Relaxed structures from a DFT study of a C vacancy near the interface of SiO2 on the polar faces of 4H-SiC

They can include metastable forms and reference structures, such as a clean host or a free molecule. Learned potentials proposed many of the starting structures, and made any amorphous part.

A periodic cell (C90H8O63Si120), relaxed in r2SCAN:
281
Lattice="11.0972 0 0 -0.4268 11.089 0 -0.8096 0.6209 25.9901" pbc="T T T"
C 4.054 4.646 0.496
C 4.924 1.644 0.638
C 3.163 7.636 0.618
C 7.953 1.053 0.724
C 1.877 2.392 0.747
C 0.965 5.313 0.716
C 6.151 6.874 0.693
C 8.27 9.036 0.698
C 2.31 10.571 0.747
C 10.842 0.12 0.757
C 10.005 3.063 0.776
C 7.023 3.901 0.768
C 9.176 6.078 0.801
C 0.175 8.3 0.793
C 5.294 9.825 0.775
Si 3.617 2.908 1.222
Si 2.746 5.864 1.161
Si 6.587 2.185 1.338
Si 5.73 5.141 1.286
Si 7.846 7.331 1.345
Si 4.869 8.095 1.325
Si 1.887 8.829 1.332
Si 7.025 10.331 1.26
Si 1.451 0.671 1.369
Si 0.597 3.59 1.371
Si 8.728 4.329 1.378
Si -0.234 6.596 1.424
Si 9.975 9.509 1.371
Si 4.025 11.053 1.353
Si 9.624 1.375 1.484
C 2.74 5.854 3.116
C 1.456 0.678 3.249
C 6.583 2.16 3.225
C 3.608 2.909 3.151
C 0.606 3.62 3.249
C 5.717 5.123 3.187
C 7.864 7.328 3.228
C 4.867 8.082 3.21
C 1.894 8.815 3.221
C 7.022 10.32 3.183
C 4.023 11.045 3.232
C 9.589 1.396 3.319
C 8.723 4.368 3.25
C -0.234 6.582 3.277
C 9.988 9.53 3.252
Si 3.172 1.188 3.844
Si 5.298 3.397 3.831
Si 2.328 4.137 3.808
Si 7.426 5.604 3.847
Si 4.437 6.352 3.818
Si 1.484 7.082 3.84
Si 6.579 8.58 3.832
Si 6.159 0.438 3.852
Si 0.197 1.906 3.907
Si 8.287 2.643 3.877
Si 10.432 4.854 3.881
Si 9.569 7.812 3.882
Si 3.595 9.316 3.857
Si 0.606 10.035 3.87
Si 8.712 10.759 3.892
C 6.156 0.426 5.745
C 3.168 1.183 5.746
C 5.299 3.392 5.732
C 2.326 4.138 5.719
C 7.428 5.605 5.739
C 4.44 6.356 5.726
C 1.477 7.082 5.736
C 6.575 8.574 5.736
C 0.182 1.908 5.78
C 8.284 2.643 5.756
C 10.427 4.86 5.76
C 9.569 7.814 5.765
C 3.593 9.313 5.752
C 0.605 10.037 5.765
C 8.705 10.761 5.777
Si 1.462 0.679 6.387
Si 9.56 1.405 6.376
Si 6.574 2.149 6.364
Si 3.595 2.907 6.367
Si 0.623 3.639 6.369
Si 8.713 4.37 6.367
Si 5.716 5.121 6.356
Si 2.746 5.856 6.373
Si -0.232 6.588 6.368
Si 7.85 7.334 6.364
Si 4.87 8.081 6.377
Si 1.891 8.805 6.38
Si 9.994 9.537 6.395
Si 6.994 10.286 6.401
Si 4.022 11.036 6.379
C 9.553 1.4 8.248
C 6.571 2.139 8.243
C 0.624 3.64 8.247
C 8.715 4.365 8.246
C 5.713 5.124 8.241
C -0.228 6.591 8.248
C 7.847 7.337 8.243
C 1.452 0.682 8.272
C 3.591 2.906 8.26
C 2.741 5.857 8.271
C 4.87 8.084 8.282
C 1.89 8.803 8.268
C 9.991 9.537 8.281
C 6.985 10.286 8.303
C 4.011 11.039 8.274
Si 10.021 3.112 8.846
Si 6.977 3.865 8.838
Si 9.149 6.118 8.835
Si 7.853 0.925 8.918
Si 4.866 1.679 8.901
Si 1.89 2.413 8.902
Si 4.017 4.627 8.903
Si 1.038 5.355 8.907
Si 6.148 6.843 8.9
Si 3.172 7.577 8.921
Si 0.187 8.309 8.908
Si 8.274 9.05 8.911
Si 2.304 10.533 8.888
Si -0.694 11.271 8.891
Si 5.268 9.812 8.956
C 10.035 3.09 10.709
C 6.97 3.846 10.693
C 9.155 6.112 10.689
C 7.853 0.92 10.834
C 4.86 1.715 10.795
C 1.886 2.414 10.805
C 4.022 4.638 10.806
C 1.042 5.344 10.818
C 6.15 6.842 10.8
C 3.181 7.578 10.829
C 0.193 8.3 10.809
C 8.266 9.04 10.807
C 2.271 10.537 10.758
C -0.717 11.269 10.776
C 5.234 9.839 10.911
Si 8.717 4.345 11.114
Si 1.414 0.673 11.355
Si 0.589 3.621 11.448
Si 5.758 5.092 11.396
Si -0.258 6.56 11.412
Si 7.872 7.288 11.402
Si 1.913 8.821 11.438
Si 9.993 9.536 11.399
Si 9.563 1.421 11.457
Si 6.572 2.149 11.453
Si 3.583 2.937 11.456
Si 2.751 5.854 11.458
Si 4.878 8.071 11.503
Si 6.987 10.279 11.465
Si 3.885 11.157 11.487
C 8.723 4.285 12.841
C 1.428 0.649 13.195
C 5.814 5.025 13.281
C -0.259 6.52 13.318
C 7.923 7.218 13.299
C 1.979 8.845 13.327
C 10.021 9.529 13.268
C 7.026 10.21 13.347
C 6.544 2.059 13.39
C 3.562 2.924 13.412
C 0.558 3.608 13.403
C 2.784 5.842 13.368
C 4.954 7.978 13.437
C 9.583 1.423 13.457
Si 3.175 1.099 13.672
Si 7.628 5.39 13.814
Si 8.323 2.816 13.903
Si 10.188 4.76 13.863
Si 4.556 6.238 13.946
Si 1.466 7.088 13.92
Si 9.612 7.785 13.86
Si 0.636 10.022 13.864
Si 8.734 10.747 13.949
Si 0.249 1.855 13.989
Si 5.326 3.346 13.955
Si 2.235 4.176 14.038
Si 6.693 8.451 13.979
Si 5.675 11.302 14.07
Si 3.73 9.191 14.226
C 8.703 4.361 15.165
O 3.116 0.79 15.324
H 1.301 7.143 15.369
O 9.554 7.922 15.492
O 0.679 10.179 15.509
O 0.611 1.654 15.63
O 5.488 3.547 15.59
O 4.766 6.083 15.581
O 7.002 8.521 15.618
O 8.739 10.492 15.579
O 6.135 0.426 15.66
O 2.001 4.43 15.664
O 3.333 8.749 15.766
Si 1.696 0.482 16.119
Si 8.5 8.979 16.144
H 8.681 4.405 16.251
Si 5.173 4.824 16.533
H 10.501 1.742 17.12
Si 2.394 5.017 17.131
Si 6.24 0.715 17.224
O 2.43 6.628 17.209
Si 3.078 8.113 17.237
O 7.469 1.747 17.386
O 3.879 4.453 17.433
O 6.276 5.197 17.651
O 8.771 8.942 17.71
O 1.437 11.455 17.725
O 4.888 1.439 17.772
O 10.067 1.487 17.945
O 4.538 8.085 17.923
O 6.05 10.356 17.934
O 2.063 8.996 18.139
O 1.489 4.428 18.336
Si 8.668 2.124 18.399
O 8.793 3.748 18.512
O 8.998 6.464 18.711
Si 5.597 9.003 18.716
Si 1.539 10.316 18.916
Si 8.439 7.97 18.952
O 6.828 8.025 19.086
Si 4.58 2.173 19.192
Si 5.911 4.994 19.259
O 3.014 2.523 19.374
O 5.5 3.449 19.465
Si 8.749 5.05 19.48
O 0.097 10.13 19.623
Si 1.885 3.622 19.699
H 4.872 5.906 19.726
O 8.225 1.433 19.794
O 7.268 5.189 20.119
O 4.912 9.483 20.085
O 2.569 10.643 20.145
O 5.051 1.103 20.3
O 0.536 2.922 20.264
O 9.127 8.602 20.255
O 9.839 4.844 20.649
Si 4.101 10.723 20.703
Si -0.948 9.728 20.797
O 2.424 4.626 20.884
Si 8.689 1.155 21.308
Si -0.507 3.579 21.334
O 9.287 10.985 21.343
O 1.054 6.689 21.741
O 9.51 2.477 21.776
O -0.156 9.043 22.035
O 7.357 0.911 22.218
Si 1.653 5.244 22.179
O 4.51 10.665 22.269
O 0.416 4.216 22.526
Si 0.212 7.648 22.738
Si 5.625 11.531 23.086
O 9.968 6.828 23.19
O 2.538 5.528 23.503
O 5.227 1.594 23.829
O 1.15 7.918 24.036
O 8.834 4.481 24.091
O 4.104 3.713 24.219
O 9.767 2.049 24.324
O 5.082 6.002 24.308
O 3.935 8.194 24.263
O 6.673 8.263 24.271
O 2.379 10.124 24.326
O 8.706 10.387 24.329
O 6.16 10.674 24.334
O -0.006 11.252 24.324
O 2.622 1.591 24.354
Si 9.59 5.902 24.458
Si 3.679 5.19 24.604
Si 4.072 2.217 24.745
Si 5.319 7.526 24.815
Si 2.44 8.57 24.759
Si 7.316 9.681 24.838
Si 1.494 11.33 24.895
Si 9.629 11.639 24.885
Si 8.794 3.142 25.039
O 7.44 2.159 25.315
O -0.097 5.683 25.274
O 8.546 6.785 25.342
H 0.984 3.023 25.642
H 6.244 4.509 25.664
H -0.657 8.876 25.688
H 4.45 10.455 25.673

A periodic cell (C90H8O63Si120, charge +3, net moment 1 μB), relaxed in r2SCAN:
281
Lattice="11.0972 0 0 -0.4268 11.089 0 -0.8096 0.6209 25.9901" pbc="T T T"
C 4.052 4.649 0.492
C 4.928 1.649 0.638
C 3.173 7.643 0.61
C 10.853 0.127 0.745
C 7.961 1.055 0.714
C 1.884 2.4 0.746
C 0.955 5.301 0.692
C 6.167 6.874 0.685
C 8.284 9.041 0.689
C 2.319 10.58 0.742
C 10.008 3.058 0.764
C 7.025 3.901 0.761
C 9.197 6.063 0.773
C 0.192 8.307 0.786
C 5.304 9.831 0.769
Si 3.623 2.916 1.224
Si 2.759 5.885 1.162
Si 6.586 2.188 1.336
Si 5.732 5.147 1.283
Si 7.848 7.357 1.348
Si 4.879 8.106 1.32
Si 1.905 8.846 1.331
Si 7.029 10.339 1.255
Si 4.031 11.062 1.35
Si 1.458 0.678 1.365
Si 0.592 3.583 1.375
Si 8.73 4.319 1.376
Si -0.22 6.63 1.438
Si 9.983 9.524 1.367
Si 9.631 1.375 1.482
C 2.748 5.861 3.114
C 1.471 0.686 3.249
C 6.597 2.165 3.224
C 3.621 2.915 3.154
C 8.737 4.373 3.248
C 5.729 5.127 3.185
C 7.883 7.332 3.224
C 4.881 8.087 3.206
C 1.909 8.824 3.222
C 10.005 9.538 3.249
C 7.038 10.326 3.179
C 4.038 11.051 3.232
C 9.604 1.403 3.319
C 0.618 3.626 3.251
C -0.22 6.588 3.277
Si 3.187 1.196 3.845
Si 5.31 3.403 3.831
Si 2.342 4.142 3.809
Si 7.438 5.609 3.846
Si 4.451 6.359 3.815
Si 1.504 7.096 3.845
Si 6.591 8.591 3.828
Si 6.172 0.445 3.85
Si 0.212 1.911 3.91
Si 8.3 2.648 3.878
Si 10.444 4.859 3.881
Si 9.583 7.828 3.885
Si 3.61 9.326 3.856
Si 0.623 10.047 3.872
Si 8.728 10.769 3.889
C 6.175 0.435 5.748
C 5.318 3.4 5.737
C 2.346 4.145 5.725
C 7.446 5.614 5.74
C 4.457 6.362 5.723
C 1.496 7.093 5.743
C 6.594 8.583 5.731
C 3.188 1.191 5.753
C 0.205 1.915 5.788
C 8.303 2.651 5.762
C 10.446 4.869 5.762
C 9.588 7.825 5.767
C 3.611 9.322 5.755
C 0.626 10.048 5.771
C 8.728 10.772 5.775
Si 1.487 0.687 6.394
Si 9.584 1.414 6.377
Si 6.593 2.158 6.365
Si 3.616 2.913 6.371
Si 0.644 3.647 6.371
Si 8.732 4.38 6.365
Si 5.734 5.13 6.353
Si 2.766 5.862 6.373
Si -0.213 6.596 6.367
Si 7.868 7.344 6.358
Si 4.888 8.085 6.364
Si 1.911 8.817 6.382
Si 10.015 9.55 6.393
Si 7.019 10.296 6.388
Si 4.042 11.045 6.375
C 8.738 4.379 8.249
C 5.733 5.135 8.245
C -0.207 6.603 8.25
C 7.866 7.353 8.242
C 1.486 0.689 8.295
C 9.584 1.412 8.256
C 6.592 2.151 8.257
C 3.619 2.91 8.28
C 0.65 3.649 8.256
C 2.764 5.863 8.28
C 4.891 8.087 8.273
C 1.914 8.818 8.285
C 10.016 9.554 8.285
C 7.018 10.301 8.293
C 4.041 11.045 8.287
Si 10.045 3.127 8.846
Si 7.002 3.884 8.832
Si 9.167 6.135 8.827
Si 7.884 0.941 8.908
Si 4.893 1.683 8.908
Si 1.915 2.424 8.914
Si 4.04 4.633 8.909
Si 1.057 5.366 8.906
Si 6.169 6.854 8.889
Si 3.193 7.584 8.912
Si 0.203 8.321 8.9
Si 8.302 9.065 8.901
Si 5.312 9.807 8.91
Si 2.339 10.543 8.9
Si -0.661 11.286 8.901
C 10.058 3.115 10.715
C 6.995 3.878 10.692
C 9.165 6.143 10.683
C 7.889 0.945 10.833
C 1.918 2.428 10.829
C 4.045 4.635 10.828
C 1.056 5.362 10.825
C 6.166 6.859 10.802
C 3.197 7.584 10.835
C 0.204 8.318 10.805
C 8.299 9.066 10.806
C 2.338 10.544 10.824
C -0.662 11.292 10.8
C 4.899 1.698 10.86
C 5.31 9.813 10.861
Si 8.744 4.377 11.11
Si 1.47 0.698 11.393
Si 6.631 2.197 11.437
Si 5.778 5.115 11.393
Si -0.254 6.578 11.397
Si 7.886 7.32 11.398
Si 1.909 8.808 11.42
Si 10.018 9.562 11.398
Si 7.036 10.304 11.436
Si 4.032 11.066 11.394
Si 9.602 1.448 11.455
Si 3.606 2.933 11.485
Si 0.61 3.639 11.453
Si 2.765 5.856 11.457
Si 4.895 8.078 11.468
C 8.749 4.355 12.837
C 1.499 0.665 13.25
C 5.83 5.091 13.282
C -0.295 6.542 13.305
C 7.898 7.288 13.301
C 1.867 8.791 13.317
C 10.016 9.569 13.273
C 7.013 10.287 13.337
C 6.646 2.214 13.386
C 0.576 3.632 13.41
C 2.785 5.858 13.377
C 4.925 8.061 13.447
C 9.609 1.463 13.456
C 3.608 2.931 13.458
Si 7.651 5.452 13.824
Si 3.154 1.184 13.92
Si 8.398 2.909 13.911
Si 10.204 4.803 13.867
Si 1.387 7.026 13.929
Si 9.593 7.828 13.87
Si 0.606 10.051 13.907
Si 6.32 0.509 13.99
Si 0.26 1.889 14.015
Si 5.364 3.433 13.99
Si 4.556 6.256 13.962
Si 6.678 8.53 14.01
Si 8.756 10.794 13.961
Si 2.241 4.192 14.064
Si 3.458 8.866 14.186
C 8.736 4.425 15.172
H 1.258 7.121 15.378
O 5.919 0.396 15.532
O 3.05 0.884 15.524
O 9.546 7.964 15.496
O 0.669 10.199 15.544
O 5.52 3.619 15.614
O 4.762 6.136 15.586
O 6.994 8.577 15.628
O 8.728 10.527 15.582
O 0.55 1.675 15.657
O 1.981 4.444 15.672
O 3.266 8.783 15.764
Si 1.596 0.51 16.23
Si 8.498 9.016 16.173
H 8.72 4.462 16.258
Si 5.166 4.888 16.57
Si 6.154 0.689 17.138
H 10.455 1.847 17.156
Si 2.359 5.031 17.151
O 2.36 6.649 17.183
O 7.429 1.67 17.255
Si 3.017 8.119 17.276
O 3.856 4.5 17.426
O 4.847 1.437 17.73
O 6.246 5.279 17.688
O 8.761 8.961 17.731
O 5.968 10.318 17.799
O 1.312 11.476 17.818
O 9.993 1.495 17.926
O 4.495 8.06 17.886
O 2.031 9.038 18.142
Si 8.567 2.102 18.346
O 1.457 4.434 18.341
O 8.662 3.73 18.448
O 8.94 6.446 18.659
Si 5.554 8.999 18.668
Si 8.402 7.952 18.949
O 6.788 8.036 19.042
Si 1.47 10.315 18.982
Si 4.564 2.172 19.162
O 3.006 2.54 19.332
Si 5.889 5 19.295
O 5.508 3.436 19.403
Si 8.705 5.029 19.434
O 0.03 10.074 19.644
O 8.12 1.409 19.738
Si 1.868 3.613 19.699
H 4.832 5.874 19.794
O 4.86 9.507 20.015
O 7.254 5.19 20.139
O 2.509 10.639 20.193
O 5.012 1.098 20.268
O 0.536 2.882 20.255
O 9.075 8.541 20.277
O 9.841 4.808 20.55
Si 4.063 10.725 20.692
Si 10.072 9.694 20.814
O 2.4 4.617 20.883
Si 8.622 1.148 21.253
Si -0.534 3.555 21.287
O 9.198 10.963 21.301
O 9.462 2.465 21.709
O 1.047 6.695 21.741
O -0.215 9.049 22.061
O 7.312 0.923 22.194
Si 1.617 5.234 22.169
O 4.495 10.649 22.247
O 0.36 4.221 22.493
Si 0.204 7.655 22.734
Si 5.603 11.514 23.068
O 9.962 6.82 23.179
O 2.497 5.492 23.51
O 5.21 1.562 23.839
O 1.15 7.929 24.031
O 8.815 4.479 24.09
O 4.134 3.717 24.222
O 9.758 2.046 24.301
O 5.068 6.008 24.297
O 3.947 8.213 24.259
O 6.701 8.24 24.278
O 2.391 10.14 24.323
O 8.713 10.383 24.322
O 6.156 10.651 24.308
O -0.001 11.252 24.317
O 2.608 1.617 24.361
Si 9.581 5.89 24.425
Si 3.671 5.187 24.583
Si 4.07 2.22 24.737
Si 2.446 8.583 24.739
Si 5.324 7.528 24.797
Si 7.322 9.679 24.817
Si 1.498 11.342 24.882
Si 9.633 11.639 24.863
Si 8.789 3.13 25.023
O 7.436 2.15 25.316
O -0.114 5.731 25.284
O 8.572 6.788 25.356
H 0.992 3.034 25.64
H 6.246 4.506 25.655
H -0.638 8.878 25.681
H 4.461 10.463 25.666

A periodic cell (C90H8O63Si120, charge +4), relaxed in r2SCAN:
281
Lattice="11.0972 0 0 -0.4268 11.089 0 -0.8096 0.6209 25.9901" pbc="T T T"
C 4.049 4.647 0.489
C 4.926 1.647 0.635
C 3.171 7.643 0.605
C 10.851 0.125 0.741
C 7.963 1.056 0.701
C 1.881 2.4 0.741
C 0.95 5.297 0.678
C 6.165 6.873 0.681
C 8.282 9.042 0.685
C 2.317 10.58 0.737
C 10.005 3.057 0.759
C 7.021 3.898 0.757
C 9.2 6.061 0.761
C 0.192 8.307 0.781
C 5.301 9.831 0.764
Si 3.618 2.919 1.223
Si 2.756 5.889 1.16
Si 6.575 2.19 1.335
Si 5.725 5.149 1.281
Si 7.839 7.363 1.347
Si 4.873 8.107 1.318
Si 1.903 8.849 1.329
Si 7.021 10.341 1.252
Si 4.025 11.063 1.348
Si 1.453 0.678 1.363
Si 0.585 3.582 1.375
Si 8.725 4.319 1.374
Si -0.226 6.637 1.438
Si 9.977 9.527 1.366
Si 9.629 1.377 1.483
C 2.746 5.858 3.111
C 1.47 0.684 3.246
C 6.598 2.161 3.22
C 3.62 2.912 3.152
C 0.617 3.624 3.248
C 8.735 4.371 3.244
C 5.727 5.124 3.182
C 7.883 7.329 3.22
C 4.88 8.085 3.203
C 1.908 8.822 3.219
C 10.005 9.536 3.247
C 7.038 10.325 3.175
C 4.037 11.049 3.23
C 9.603 1.402 3.318
C -0.22 6.586 3.273
Si 3.183 1.196 3.849
Si 5.306 3.403 3.834
Si 2.339 4.143 3.813
Si 7.434 5.608 3.85
Si 4.447 6.359 3.819
Si 6.587 8.592 3.832
Si 6.168 0.444 3.856
Si 0.21 1.91 3.914
Si 8.297 2.648 3.882
Si 10.441 4.859 3.885
Si 1.503 7.098 3.85
Si 9.579 7.83 3.89
Si 3.607 9.327 3.861
Si 0.621 10.048 3.876
Si 8.725 10.769 3.893
C 6.175 0.432 5.749
C 5.318 3.396 5.735
C 2.346 4.142 5.724
C 7.445 5.612 5.739
C 4.456 6.36 5.723
C 1.496 7.091 5.743
C 6.593 8.581 5.73
C 3.188 1.188 5.753
C 0.206 1.913 5.788
C 8.302 2.648 5.761
C 10.446 4.867 5.761
C 9.588 7.823 5.767
C 3.611 9.319 5.756
C 0.626 10.046 5.771
C 8.727 10.769 5.774
Si 1.488 0.683 6.401
Si 9.586 1.411 6.384
Si 6.594 2.154 6.373
Si 3.617 2.908 6.379
Si 0.644 3.643 6.378
Si 8.734 4.376 6.372
Si 5.735 5.125 6.36
Si 2.766 5.857 6.38
Si -0.211 6.592 6.374
Si 7.869 7.34 6.366
Si 4.889 8.081 6.373
Si 1.912 8.814 6.391
Si 10.017 9.546 6.401
Si 7.021 10.292 6.397
Si 4.043 11.041 6.385
C 8.738 4.377 8.249
C 5.732 5.133 8.246
C 7.865 7.351 8.243
C 1.486 0.687 8.296
C 9.583 1.41 8.257
C 6.592 2.149 8.259
C 3.619 2.908 8.281
C 0.65 3.647 8.258
C 2.764 5.862 8.28
C -0.207 6.601 8.251
C 4.891 8.086 8.275
C 1.914 8.816 8.287
C 10.016 9.552 8.286
C 7.017 10.298 8.296
C 4.041 11.043 8.29
Si 7.003 3.881 8.839
Si 9.168 6.132 8.834
Si 7.885 0.938 8.917
Si 4.893 1.679 8.92
Si 1.916 2.421 8.922
Si 10.046 3.124 8.854
Si 4.04 4.63 8.917
Si 1.058 5.363 8.914
Si 6.17 6.851 8.898
Si 3.194 7.581 8.921
Si 0.204 8.318 8.909
Si 8.303 9.062 8.909
Si 5.311 9.806 8.924
Si 2.341 10.541 8.912
Si -0.66 11.283 8.909
C 10.059 3.112 10.718
C 6.996 3.875 10.694
C 9.166 6.141 10.685
C 7.89 0.942 10.836
C 1.918 2.425 10.831
C 4.046 4.633 10.83
C 1.057 5.359 10.827
C 6.166 6.856 10.805
C 3.198 7.582 10.838
C 0.205 8.315 10.807
C 8.3 9.063 10.809
C 2.34 10.542 10.828
C -0.663 11.289 10.802
C 4.899 1.696 10.863
C 5.309 9.813 10.867
Si 8.743 4.375 11.116
Si 1.47 0.694 11.398
Si 6.63 2.195 11.445
Si 5.778 5.113 11.401
Si -0.254 6.576 11.404
Si 7.886 7.318 11.406
Si 1.91 8.807 11.427
Si 10.018 9.56 11.405
Si 7.036 10.302 11.444
Si 4.03 11.068 11.426
Si 9.602 1.445 11.464
Si 3.606 2.932 11.492
Si 0.61 3.637 11.461
Si 2.765 5.854 11.464
Si 4.895 8.077 11.477
C 8.75 4.352 12.842
C 1.497 0.662 13.251
C 5.831 5.087 13.286
C -0.295 6.539 13.309
C 7.899 7.285 13.305
C 1.868 8.787 13.322
C 10.018 9.566 13.276
C 7.016 10.283 13.341
C 6.648 2.212 13.389
C 0.576 3.63 13.412
C 2.786 5.855 13.381
C 9.61 1.46 13.46
C 3.609 2.929 13.46
C 4.926 8.057 13.452
Si 7.652 5.449 13.83
Si 3.151 1.182 13.917
Si 8.4 2.907 13.919
Si 10.205 4.8 13.874
Si 1.386 7.022 13.936
Si 9.593 7.825 13.877
Si 0.606 10.048 13.912
Si 6.334 0.509 13.997
Si 0.262 1.886 14.021
Si 5.364 3.429 13.997
Si 4.558 6.251 13.969
Si 6.679 8.527 14.018
Si 8.76 10.791 13.968
Si 2.241 4.189 14.07
Si 3.455 8.849 14.197
C 8.738 4.423 15.177
H 1.257 7.114 15.385
O 5.913 0.39 15.531
O 3.057 0.87 15.518
O 9.547 7.962 15.501
O 0.668 10.197 15.547
O 5.521 3.616 15.618
O 4.762 6.13 15.59
O 6.995 8.574 15.633
O 8.73 10.524 15.586
O 0.56 1.675 15.658
O 1.978 4.44 15.675
O 3.264 8.77 15.772
Si 1.601 0.506 16.232
Si 8.499 9.014 16.18
H 8.722 4.46 16.263
Si 5.165 4.883 16.578
Si 6.151 0.681 17.141
H 10.47 1.863 17.18
Si 2.355 5.023 17.157
O 2.354 6.641 17.19
O 7.429 1.659 17.251
Si 3.012 8.109 17.288
O 3.852 4.492 17.428
O 4.847 1.431 17.733
O 6.244 5.276 17.695
O 8.762 8.96 17.738
O 5.962 10.308 17.798
O 1.319 11.475 17.819
O 9.993 1.493 17.93
O 4.49 8.05 17.896
O 2.024 9.033 18.146
Si 8.565 2.099 18.343
O 1.453 4.421 18.343
O 8.659 3.726 18.444
O 8.939 6.443 18.658
Si 5.553 8.991 18.672
Si 8.401 7.947 18.953
O 6.788 8.03 19.046
Si 1.468 10.313 18.983
Si 4.566 2.167 19.166
O 3.006 2.531 19.338
Si 5.889 4.995 19.302
O 5.509 3.431 19.407
Si 8.704 5.025 19.43
O 0.025 10.08 19.642
O 8.115 1.408 19.737
Si 1.867 3.601 19.701
H 4.833 5.868 19.804
O 4.862 9.501 20.021
O 7.257 5.183 20.144
O 2.506 10.634 20.195
O 5.013 1.092 20.274
O 0.537 2.871 20.264
O 9.076 8.536 20.282
O 9.842 4.802 20.545
Si 4.06 10.72 20.69
Si 10.069 9.697 20.809
O 2.396 4.609 20.885
Si 8.619 1.147 21.248
Si -0.538 3.55 21.284
O 9.193 10.961 21.305
O 9.457 2.462 21.715
O 1.048 6.696 21.738
O -0.213 9.056 22.06
O 7.312 0.92 22.198
Si 1.61 5.231 22.163
O 4.487 10.643 22.25
O 0.349 4.223 22.496
Si 0.204 7.661 22.721
Si 5.6 11.509 23.058
O 9.96 6.826 23.172
O 2.488 5.49 23.511
O 5.212 1.555 23.845
O 1.144 7.93 24.029
O 8.807 4.481 24.09
O 4.138 3.716 24.223
O 9.751 2.042 24.301
O 5.067 6.005 24.297
O 3.947 8.212 24.256
O 6.706 8.232 24.28
O 2.396 10.142 24.323
O 8.714 10.376 24.321
O 6.152 10.646 24.307
O -0.002 11.249 24.314
O 2.602 1.622 24.36
Si 9.577 5.891 24.407
Si 3.667 5.186 24.571
Si 4.068 2.217 24.727
Si 2.443 8.582 24.727
Si 5.322 7.526 24.788
Si 7.32 9.677 24.807
Si 1.497 11.343 24.872
Si 9.631 11.633 24.852
Si 8.786 3.13 25.014
O 7.431 2.146 25.317
O -0.122 5.74 25.283
O 8.576 6.788 25.355
H 0.99 3.034 25.635
H 6.24 4.502 25.651
H -0.638 8.877 25.675
H 4.46 10.461 25.661
